Relaxed structures from a DFT study of SiH2Cl2 adsorbed on bare amorphous InGaZnO4

They can include metastable forms and reference structures, such as a clean host or a free molecule. Learned potentials proposed many of the starting structures, and made any amorphous part.

A slab (Cl2Ga12H8In12O51SiZn12), relaxed in r2SCAN+rVV10 with the first 49 atoms held:
98
Lattice="10.829 0 0 0.3179 10.7511 0 0 0 32" pbc="T T F"
H 6.159 1.301 5.038
H 9.985 6.903 5
O 6.706 1.677 5.732
H 1.831 8.44 5.737
O 10.09 6.826 5.95
H 6.772 5.285 6.134
O 8.868 9.608 6.05
O 2.513 8.651 6.381
H 3.297 10.146 6.561
Zn 3.717 7.121 6.902
Zn 6.086 3.032 7.03
O 6.423 4.947 6.963
O 2.601 5.678 7.016
In 7.698 0.346 7.124
Zn 0.766 6.134 7.088
Ga 9.493 8.29 7.071
O 3.888 10.652 7.162
O 5.386 7.717 7.442
O 4.489 2.702 8.114
O 0.259 7.92 8.051
O 1.716 3.176 8.243
Zn 1.709 9.127 8.236
Ga 4.83 9.322 8.173
O 7.258 2.042 8.269
In 2.622 1.39 8.402
H 9.552 5.044 8.396
O 10.501 5.272 8.447
O 8.415 7.617 8.45
O 6.345 10.305 8.376
In 3.377 4.463 8.578
In 6.727 6.307 8.645
O 9.246 10.389 8.787
O 0.994 0.127 8.881
O 3.435 8.629 9.243
In 5.629 1.426 9.6
O 8.09 4.944 9.619
O 4.987 5.459 9.582
Ga 10.218 0.599 9.681
O 9.913 2.411 9.734
Zn 8.079 2.971 9.749
In 10.23 7.105 9.838
In 7.68 9.351 9.783
In 0.573 3.853 9.89
O 3.678 0.929 10.12
O 2.184 5.177 10.183
Zn 4.381 7.154 10.381
O 6.287 7.765 10.385
O 6.467 2.804 10.964
Zn 2.419 8.977 10.968
O 0.564 8.487 10.912
O 6.597 0.099 10.956
O 10.422 5.549 11.2
Zn 5.72 4.576 11.295
O 1.519 2.482 11.416
Ga 8.693 5.002 11.431
O 8.754 8.317 11.386
O 9.997 0.339 11.527
Ga 2.931 1.271 11.799
O 3.189 7.299 11.9
Ga 10.223 9.322 12.064
In 2.39 5.349 12.224
O 7.175 5.71 12.181
Ga 7.077 7.561 12.174
O 9.028 3.412 12.304
O 2.823 10.276 12.28
In 6.44 1.246 12.604
O 4.298 4.59 12.613
In 10.695 2.057 12.655
O 4.371 1.699 12.879
O 5.694 8.576 13.006
Zn 3.838 8.501 13.325
O 1.23 4.586 13.761
O 10.682 9.559 13.839
O 6.557 2.922 13.923
Ga 4.72 3.29 13.854
O 1.414 1.499 14.03
Ga 8.306 3.333 14.047
O 7.903 7.796 14.005
Zn 1.907 10.419 14.042
O 7.578 10.676 14.008
O 9.433 1.916 14.392
Ga 6.688 9.159 14.452
Zn 9.057 0.072 14.623
O 2.526 8.746 14.676
O 8.91 4.873 14.846
Zn 0.841 8.061 14.781
Ga 10.814 4.968 15.121
Ga 8.648 6.68 15.197
In 2.014 3.034 15.273
O 10.518 6.783 15.338
O 3.955 3.344 15.452
Cl 5.528 9.294 16.24
O 0.563 3.856 16.38
O 8.04 7.175 16.827
Cl 9.596 9.888 16.914
Si 8.62 8.203 17.89
H 9.757 7.698 18.682
H 7.581 8.856 18.699

A slab (Cl2Ga12H8In12O51SiZn12), relaxed in r2SCAN+rVV10 with the first 49 atoms held:
98
Lattice="10.829 0 0 0.3179 10.7511 0 0 0 32" pbc="T T F"
H 6.159 1.301 5.038
H 9.985 6.903 5
O 6.706 1.677 5.732
H 1.831 8.44 5.737
O 10.09 6.826 5.95
H 6.772 5.285 6.134
O 8.868 9.608 6.05
O 2.513 8.651 6.381
H 3.297 10.146 6.561
Zn 3.717 7.121 6.902
Zn 6.086 3.032 7.03
O 6.423 4.947 6.963
O 2.601 5.678 7.016
In 7.698 0.346 7.124
Zn 0.766 6.134 7.088
Ga 9.493 8.29 7.071
O 3.888 10.652 7.162
O 5.386 7.717 7.442
O 4.489 2.702 8.114
O 0.259 7.92 8.051
O 1.716 3.176 8.243
Zn 1.709 9.127 8.236
Ga 4.83 9.322 8.173
O 7.258 2.042 8.269
In 2.622 1.39 8.402
H 9.552 5.044 8.396
O 10.501 5.272 8.447
O 8.415 7.617 8.45
O 6.345 10.305 8.376
In 3.377 4.463 8.578
In 6.727 6.307 8.645
O 9.246 10.389 8.787
O 0.994 0.127 8.881
O 3.435 8.629 9.243
In 5.629 1.426 9.6
O 8.09 4.944 9.619
O 4.987 5.459 9.582
Ga 10.218 0.599 9.681
O 9.913 2.411 9.734
Zn 8.079 2.971 9.749
In 10.23 7.105 9.838
In 7.68 9.351 9.783
In 0.573 3.853 9.89
O 3.678 0.929 10.12
O 2.184 5.177 10.183
Zn 4.381 7.154 10.381
O 6.287 7.765 10.385
O 6.467 2.804 10.964
Zn 2.419 8.977 10.968
O 6.562 0.067 11.003
O 0.612 8.416 10.98
O 10.43 5.525 11.192
O 8.833 8.293 11.179
Zn 5.692 4.552 11.288
O 1.503 2.465 11.401
Ga 8.696 4.998 11.421
O 9.983 0.291 11.526
Ga 2.923 1.268 11.798
O 3.233 7.311 11.919
Ga 7.116 7.51 12.117
Ga 10.213 9.253 12.071
In 2.373 5.388 12.226
O 7.151 5.657 12.162
O 9.025 3.415 12.306
O 2.877 10.258 12.29
In 10.655 2.034 12.619
O 4.264 4.568 12.605
In 6.4 1.17 12.677
O 4.355 1.685 12.897
O 5.786 8.38 13.245
Zn 3.892 8.483 13.353
O 8.353 7.812 13.55
O 1.218 4.7 13.809
O 10.688 9.592 13.848
O 6.545 2.889 13.939
Ga 4.702 3.286 13.854
O 1.381 1.509 13.98
Ga 8.284 3.384 14.033
Zn 1.888 10.415 14.007
O 7.478 10.623 14.213
O 9.399 1.944 14.395
Ga 7.041 8.876 14.522
Zn 9.03 0.099 14.573
O 2.521 8.744 14.677
O 8.868 4.942 14.848
Zn 0.818 8.075 14.825
Ga 8.597 6.803 15.091
In 1.958 3.056 15.23
Ga 10.768 5.054 15.153
O 3.908 3.323 15.441
O 10.451 6.855 15.48
O 7.427 7.863 15.994
O 0.518 3.888 16.369
Cl 9.636 10.161 16.991
H 9.804 2.269 17.085
Cl 1.503 0.79 17.286
Si 10.345 1.08 17.739
H 10.214 0.982 19.201

A slab (Cl2Ga12H8In12O51SiZn12), relaxed in r2SCAN+rVV10 with the first 49 atoms held:
98
Lattice="10.829 0 0 0.3179 10.7511 0 0 0 32" pbc="T T F"
H 6.159 1.301 5.038
H 9.985 6.903 5
O 6.706 1.677 5.732
H 1.831 8.44 5.737
O 10.09 6.826 5.95
H 6.772 5.285 6.134
O 8.868 9.608 6.05
O 2.513 8.651 6.381
H 3.297 10.146 6.561
Zn 3.717 7.121 6.902
Zn 6.086 3.032 7.03
O 6.423 4.947 6.963
O 2.601 5.678 7.016
In 7.698 0.346 7.124
Zn 0.766 6.134 7.088
Ga 9.493 8.29 7.071
O 3.888 10.652 7.162
O 5.386 7.717 7.442
O 4.489 2.702 8.114
O 0.259 7.92 8.051
O 1.716 3.176 8.243
Zn 1.709 9.127 8.236
Ga 4.83 9.322 8.173
O 7.258 2.042 8.269
In 2.622 1.39 8.402
H 9.552 5.044 8.396
O 10.501 5.272 8.447
O 8.415 7.617 8.45
O 6.345 10.305 8.376
In 3.377 4.463 8.578
In 6.727 6.307 8.645
O 9.246 10.389 8.787
O 0.994 0.127 8.881
O 3.435 8.629 9.243
In 5.629 1.426 9.6
O 8.09 4.944 9.619
O 4.987 5.459 9.582
Ga 10.218 0.599 9.681
O 9.913 2.411 9.734
Zn 8.079 2.971 9.749
In 10.23 7.105 9.838
In 7.68 9.351 9.783
In 0.573 3.853 9.89
O 3.678 0.929 10.12
O 2.184 5.177 10.183
Zn 4.381 7.154 10.381
O 6.287 7.765 10.385
O 6.467 2.804 10.964
Zn 2.419 8.977 10.968
O 6.529 0.061 11
O 0.632 8.335 11.125
O 8.858 8.279 11.061
O 10.456 5.497 11.169
Zn 5.748 4.597 11.287
O 1.505 2.406 11.362
Ga 8.739 4.959 11.415
O 9.991 0.198 11.552
Ga 2.962 1.299 11.819
O 3.328 7.409 11.974
Ga 7.361 7.529 12.097
In 2.411 5.483 12.231
O 7.246 5.683 12.189
Ga 10.154 9.12 12.206
O 9.029 3.344 12.257
O 3.019 10.215 12.336
In 6.465 1.242 12.636
In 10.696 1.982 12.596
O 4.305 4.639 12.585
O 4.414 1.771 12.834
Zn 4.297 8.83 12.968
O 6.101 8.379 13.142
O 8.881 7.853 13.389
Ga 4.755 3.349 13.83
O 1.233 4.784 13.796
O 1.525 1.474 13.926
O 6.597 2.931 13.934
O 10.867 9.747 13.926
Ga 8.341 3.424 14.014
O 7.695 10.659 14.045
Zn 2.042 10.364 14.063
O 9.537 2.055 14.424
Zn 9.153 0.234 14.463
O 8.903 5.017 14.732
Ga 6.821 9.162 14.658
Zn 0.454 8.175 14.899
O 2.338 8.558 14.875
Ga 8.64 6.894 14.956
In 1.987 3.106 15.155
Ga 10.77 5.07 15.186
Cl 4.871 10.239 15.188
O 3.925 3.429 15.392
H 4.542 7.306 15.351
O 10.393 6.824 15.692
O 7.442 7.928 15.804
Si 3.199 7.578 15.897
H 2.418 6.325 16.011
O 0.523 3.829 16.313
Cl 3.301 8.375 17.767
